Relaxed crystal structures

Y2Fe2C (R-3m), relaxed in r2SCAN:
{"group": "R-3m", "cell": {"a": 3.821, "c": 20.903}, "sites": [["Y", "6c", 0, 0, 0.3959], ["Fe", "6c", 0, 0, 0.1567], ["C", "3a", 0, 0, 0]]}

Cr2Ga2C (P63/mmc), relaxed in r2SCAN:
{"group": "P6_3/mmc", "cell": {"a": 2.894, "c": 17.293}, "sites": [["Cr", "4f", "1/3", "2/3", 0.0617], ["Ga", "4f", "1/3", "2/3", 0.6786], ["C", "2a", 0, 0, 0]]}

Mn2Zn2C (P-3m1), relaxed in r2SCAN:
{"group": "P-3m1", "cell": {"a": 2.865, "c": 8.44}, "sites": [["Mn", "2d", "1/3", "2/3", 0.1274], ["Zn", "2d", "1/3", "2/3", 0.6229], ["C", "1a", 0, 0, 0]]}

Cr2Au2C (P-3m1), relaxed in r2SCAN:
{"group": "P-3m1", "cell": {"a": 3.017, "c": 8.708}, "sites": [["Cr", "2d", "1/3", "2/3", 0.1176], ["Au", "2d", "1/3", "2/3", 0.6376], ["C", "1a", 0, 0, 0]]}

Fe2Zn2C (P-3m1), relaxed in r2SCAN:
{"group": "P-3m1", "cell": {"a": 2.788, "c": 8.332}, "sites": [["Fe", "2d", "1/3", "2/3", 0.1242], ["Zn", "2d", "1/3", "2/3", 0.628], ["C", "1a", 0, 0, 0]]}

Re2Mn2C (P-3m1), relaxed in r2SCAN:
{"group": "P-3m1", "cell": {"a": 2.796, "c": 8.849}, "sites": [["Mn", "2d", "1/3", "2/3", 0.1274], ["Re", "2d", "1/3", "2/3", 0.6188], ["C", "1a", 0, 0, 0]]}

Cr2Cd2C (P-3m1), relaxed in r2SCAN:
{"group": "P-3m1", "cell": {"a": 3.042, "c": 9.222}, "sites": [["Cr", "2d", "1/3", "2/3", 0.1078], ["Cd", "2d", "1/3", "2/3", 0.6394], ["C", "1a", 0, 0, 0]]}

Cr2Cd2C (P-3m1), relaxed in PBEsol:
{"group": "P-3m1", "cell": {"a": 2.91, "c": 9.205}, "sites": [["Cr", "2d", "1/3", "2/3", 0.1077], ["Cd", "2d", "1/3", "2/3", 0.6428], ["C", "1a", 0, 0, 0]]}

Cr2In2C (P-3m1), relaxed in r2SCAN:
{"group": "P-3m1", "cell": {"a": 3.137, "c": 9.062}, "sites": [["Cr", "2d", "1/3", "2/3", 0.1075], ["In", "2d", "1/3", "2/3", 0.6419], ["C", "1a", 0, 0, 0]]}

Cr2Hg2C (P-3m1), relaxed in r2SCAN:
{"group": "P-3m1", "cell": {"a": 3.101, "c": 9.078}, "sites": [["Cr", "2d", "1/3", "2/3", 0.1079], ["Hg", "2d", "1/3", "2/3", 0.643], ["C", "1a", 0, 0, 0]]}

Mn2Cu2C (P-3m1), relaxed in r2SCAN:
{"group": "P-3m1", "cell": {"a": 2.795, "c": 8.277}, "sites": [["Mn", "2d", "1/3", "2/3", 0.1368], ["Cu", "2d", "1/3", "2/3", 0.6173], ["C", "1a", 0, 0, 0]]}

V2CS2 (R-3m), relaxed in r2SCAN:
{"group": "R-3m", "cell": {"a": 3.037, "c": 26.525}, "sites": [["V", "6c", 0, 0, 0.3756], ["S", "6c", 0, 0, 0.1012], ["C", "3a", 0, 0, 0]]}
